Relaxed surfaces of NaPt2S3 (P63mc)

Miller indices refer to the conventional cell with roughly a = 7.1 Å, c = 11.1 Å. A slab's termination, or an adsorbate's site, needn't be the most stable one. Unless it was free, the lattice is the bulk crystal's, which may come from another functional.

A (0001) slab (4 Na, 8 Pt and 12 S atoms), relaxed in r2SCAN+rVV10 with the first 8 atoms held:
24
Lattice="7.0535 0 0 -3.5267 6.1085 0 0 0 24.8894" pbc="T T F"
S 3.527 0.01 10.849
S 1.772 3.049 10.849
S 5.282 3.049 10.849
Na 0 0 11.921
Na 0 4.072 12.968
S 1.696 0.979 14.043
S 5.358 0.979 14.043
S 3.527 4.151 14.043
Na 3.527 2.036 7.637
S 0 1.98 8.467
S -1.812 5.119 8.467
S 1.812 5.119 8.467
Pt 0 4.072 9.622
Pt 1.744 1.007 9.685
Pt 5.309 1.007 9.685
Pt 3.527 4.095 9.685
Pt 0 2.046 15.242
Pt 3.527 2.036 15.188
Pt -1.755 5.085 15.242
Pt 1.755 5.085 15.242
S -1.752 3.061 16.414
S 1.752 3.061 16.414
S 0 6.095 16.414
Na 0 0 17.294

A (10-10) slab (8 Na, 16 Pt and 24 S atoms), relaxed in r2SCAN+rVV10:
48
Lattice="7.0535 0 0 0 11.1159 0 0 0 27.0467" pbc="T T F"
S 1.758 4.474 7.56
S 5.295 4.474 7.56
Na 0 6.562 8.212
S 3.527 7.969 8.309
Pt 3.527 3.31 8.515
Pt 0 3.327 8.552
Pt 1.792 8.851 9.451
Pt 5.261 8.851 9.451
S 1.814 2.11 9.553
S 5.239 2.11 9.553
Na 3.527 5.684 9.949
Na 3.527 0.057 10.386
S 0 10.012 10.355
S 0 4.482 10.569
S 1.821 7.707 11.385
S 5.233 7.707 11.385
Pt 1.76 3.358 11.535
Pt 5.294 3.358 11.535
Na 0 1.048 12.303
Pt 3.527 8.89 12.426
S 3.527 2.149 12.468
Pt 0 8.806 12.461
S 1.776 10.061 13.46
S 5.278 10.061 13.46
S 1.751 4.503 13.587
S 5.302 4.503 13.587
Pt 3.527 3.248 14.585
Pt 0 3.332 14.62
S 0 7.707 14.579
Na 3.527 6.606 14.743
Pt 1.767 8.916 15.512
Pt 5.286 8.916 15.512
S 1.706 2.15 15.661
S 5.347 2.15 15.661
S 3.527 10.04 16.477
S 3.527 4.454 16.692
Na 0 5.615 16.661
Na 0 0.127 17.098
S 1.712 7.668 17.494
S 5.341 7.668 17.494
Pt 1.735 3.293 17.596
Pt 5.319 3.293 17.596
Pt 0 8.868 18.532
Pt 3.527 8.885 18.495
S 0 2.411 18.737
Na 3.527 1.004 18.835
S 1.768 10.032 19.487
S 5.285 10.032 19.487

A (10-13) slab (16 Na, 32 Pt and 48 S atoms), relaxed in r2SCAN+rVV10 with the first 48 atoms held:
96
Lattice="7.0535 0 0 3.5267 21.4332 0 0 0 29.8614" pbc="T T F"
S 3.527 8.089 12.036
S 5.299 18.809 12.033
S 8.808 18.809 12.033
S 5.222 14.139 12.101
S 8.885 14.139 12.101
Pt 5.282 16.471 12.104
Pt 8.825 16.471 12.104
S 1.831 2.485 12.67
S 5.222 2.485 12.67
Na 3.527 10.937 12.786
Na 7.053 8.653 12.947
Pt 7.053 3.972 13.083
Pt 3.527 4.009 13.163
Na 3.527 20.783 13.314
S 1.772 5.49 13.612
S 5.282 5.49 13.612
Pt 7.053 13.818 13.611
S 7.053 16.211 13.61
S 7.053 11.427 13.746
Pt 3.527 13.872 13.681
S 7.053 21.407 14.193
Na 3.527 16.758 14.531
Pt 1.772 1.41 14.739
Pt 5.282 1.41 14.739
S 7.053 2.866 15.204
S 5.282 13.587 15.201
S 8.825 13.587 15.201
S 1.696 8.916 15.269
S 5.358 8.916 15.269
Pt 5.298 11.248 15.272
Pt 8.809 11.248 15.272
S 5.222 18.696 15.838
S 8.885 18.696 15.838
Na 7.053 5.714 15.954
Na 3.527 3.43 16.115
Pt 3.527 20.22 16.331
Pt 7.053 20.183 16.251
Na 7.053 15.56 16.482
S 1.755 0.267 16.78
S 5.299 0.267 16.78
Pt 3.527 8.596 16.779
Pt 7.053 8.649 16.849
S 3.527 10.988 16.778
S 3.527 6.205 16.914
S 3.527 16.185 17.361
Na 7.053 11.536 17.699
Pt 5.282 17.621 17.907
Pt 8.825 17.621 17.907
S 3.527 1.821 8.678
S 5.341 19.304 8.91
S 8.766 19.304 8.91
Pt 2.077 0.15 9.106
Pt 4.977 0.15 9.106
S 1.73 7.721 9.487
S 5.323 7.721 9.487
Na 7.053 15.978 9.817
Na 3.527 4.591 10.035
Pt 3.527 9.215 10.037
Pt 7.053 9.21 10.039
S 7.053 0.043 10.134
Pt 3.527 19.053 10.432
S 5.305 10.64 10.499
S 8.802 10.64 10.499
Pt 7.053 18.993 10.475
S 3.527 16.671 10.579
S 7.053 5.198 11.027
Na 3.527 0.506 11.526
Pt 1.776 6.644 11.569
Pt 5.278 6.644 11.569
S 1.792 3.693 18.231
S 5.261 3.693 18.231
Pt 1.749 6.001 18.42
Pt 5.305 6.001 18.42
S 1.751 8.358 18.381
S 5.302 8.358 18.381
S 7.053 19.069 18.38
S 5.337 13.517 18.96
S 8.77 13.517 18.96
Na 3.527 0.319 19.174
Na 3.527 19.789 19.171
Pt 3.527 14.971 19.436
Pt 7.053 15.023 19.424
Na 3.527 10.334 19.534
Pt 3.527 2.997 19.623
Pt 7.053 3.116 19.667
S 7.053 5.532 19.876
S 5.302 16.484 19.962
S 8.805 16.484 19.962
S 7.053 10.925 20.669
Na 3.527 5.529 20.767
S 1.753 2.226 20.916
S 5.3 2.226 20.916
Pt 5.315 12.346 20.91
Pt 8.792 12.346 20.91
S 3.527 13.723 21.509
Na 7.053 14.356 22.184

A (11-25) slab (24 Na, 48 Pt and 72 S atoms), relaxed in r2SCAN+rVV10 with the first 92 atoms held:
144
Lattice="12.2169 0 0 6.1085 20.8448 0 0 0 30.8988" pbc="T T F"
S 13.196 5.631 12.045
Na 10.181 3.508 12.112
S 7.087 5.516 12.117
Pt 8.145 7.664 12.092
S 14.175 15.996 12.081
Pt 14.244 7.711 12.166
S 9.168 9.824 12.196
Pt 7.122 18.141 12.161
Pt 13.23 18.127 12.17
S 12.227 20.24 12.2
S 4.151 4.081 13.021
S 11.238 14.561 12.985
Pt 16.289 16.595 13.032
Pt 5.095 6.212 13.111
Pt 11.204 6.226 13.102
S 6.099 8.326 13.14
Na 14.253 12.439 13.052
S 5.13 14.446 13.057
Pt 10.19 16.642 13.106
S 9.158 18.741 13.145
S 15.266 18.755 13.136
Na 6.108 20.811 13.107
S 7.087 2.647 13.925
Na 4.072 0.525 13.992
S 0.979 2.532 13.998
Pt 2.036 4.681 13.972
Pt 8.135 4.728 14.047
Na 12.217 8.897 14.047
S 8.066 13.012 13.962
Pt 13.23 15.157 14.042
S 3.059 6.841 14.076
S 9.168 6.827 14.085
Pt 7.122 15.143 14.051
S 6.118 17.256 14.081
S 10.259 1.098 14.902
Na 8.145 9.455 14.933
S 11.238 11.463 14.938
S 5.13 11.578 14.866
Pt 10.181 13.612 14.913
Pt 5.095 3.243 14.983
Pt 11.204 3.229 14.991
S 12.207 5.342 15.021
Pt 4.082 13.658 14.987
S 9.158 15.772 15.017
S 15.266 15.757 15.026
Na 12.217 17.828 14.988
S 14.175 10.029 15.842
S 7.087 20.509 15.806
Pt 2.027 1.744 15.927
Pt 8.145 1.698 15.853
Na 6.108 5.914 15.928
Pt 7.122 12.174 15.923
Pt 13.23 12.16 15.932
Na 16.289 18.386 15.873
S 13.196 20.394 15.879
S 3.059 3.843 15.966
S 9.168 3.858 15.957
S 12.227 14.273 15.961
S 11.238 8.594 16.747
Na 2.036 6.472 16.813
S 5.13 8.48 16.819
Pt 4.072 10.628 16.794
S 10.259 18.959 16.783
Pt 5.095 0.246 16.872
Pt 11.204 0.26 16.863
S 6.099 2.359 16.902
Pt 10.19 10.675 16.868
S 9.158 12.774 16.906
S 15.266 12.788 16.897
Na 6.108 14.845 16.868
S 8.066 7.045 17.723
S 13.196 17.525 17.687
Pt 8.145 19.559 17.734
S 3.059 0.874 17.838
S 9.168 0.86 17.847
Na 12.217 2.93 17.809
Pt 7.122 9.176 17.812
Pt 13.23 9.19 17.804
S 6.118 11.289 17.842
Na 10.181 15.403 17.754
S 7.087 17.41 17.759
Pt 14.244 19.606 17.808
S 5.13 5.611 18.627
Pt 10.181 7.645 18.674
Pt 4.082 7.692 18.748
Na 12.217 11.861 18.749
S 16.368 15.976 18.663
Pt 11.204 18.121 18.744
S 3.049 9.79 18.787
S 9.158 9.805 18.778
Pt 17.312 18.107 18.753
S 6.099 20.22 18.783
S 7.998 1.097 8.268
Na 1.891 2.689 8.495
Pt 6.762 3.019 8.617
S 4.671 3.942 8.624
S 17.311 20.404 9.23
S 11.208 20.487 9.232
Pt 10.066 1.676 9.306
S 8.815 3.651 9.366
Pt 4.444 1.834 9.473
Na 14.35 18.263 9.509
Pt 0.995 0.249 10.199
Pt 7.137 0.163 10.248
S 8.078 18.963 10.185
S 12.1 2.334 10.287
Na 3.915 6.02 10.489
S 13.304 8.885 10.51
S 3.043 0.93 11.082
S 5.133 17.512 11.095
S 9.128 0.782 11.231
S 10.266 7.153 11.161
S 11.224 17.449 11.17
Pt 10.16 19.588 11.161
Pt 16.299 19.606 11.197
Pt 11.212 9.18 11.338
Na 8.14 15.455 11.35
Na 6.297 2.956 11.395
Na 6.136 0.005 19.54
Pt 7.112 6.237 19.543
S 7.083 14.506 19.504
S 12.252 8.132 19.628
S 13.231 14.448 19.631
Pt 14.264 16.584 19.628
Pt 8.149 16.599 19.662
S 9.167 18.716 19.725
S 15.279 18.736 19.725
Na 4.153 12.209 19.821
S 10.209 12.994 20.39
S 9.147 6.726 20.546
Pt 11.204 15.108 20.541
Pt 5.064 14.996 20.571
S 12.203 17.232 20.67
Na 10.309 9.242 21.379
S 13.331 11.51 21.412
Pt 8.15 13.602 21.427
Pt 14.19 13.615 21.47
S 9.182 15.702 21.521
Na 5.975 17.529 21.489
S 15.294 15.661 21.609
Pt 11.253 12.046 22.122
S 6.089 13.977 22.382
S 9.274 12.572 23.232
Na 11.146 14.626 23.455
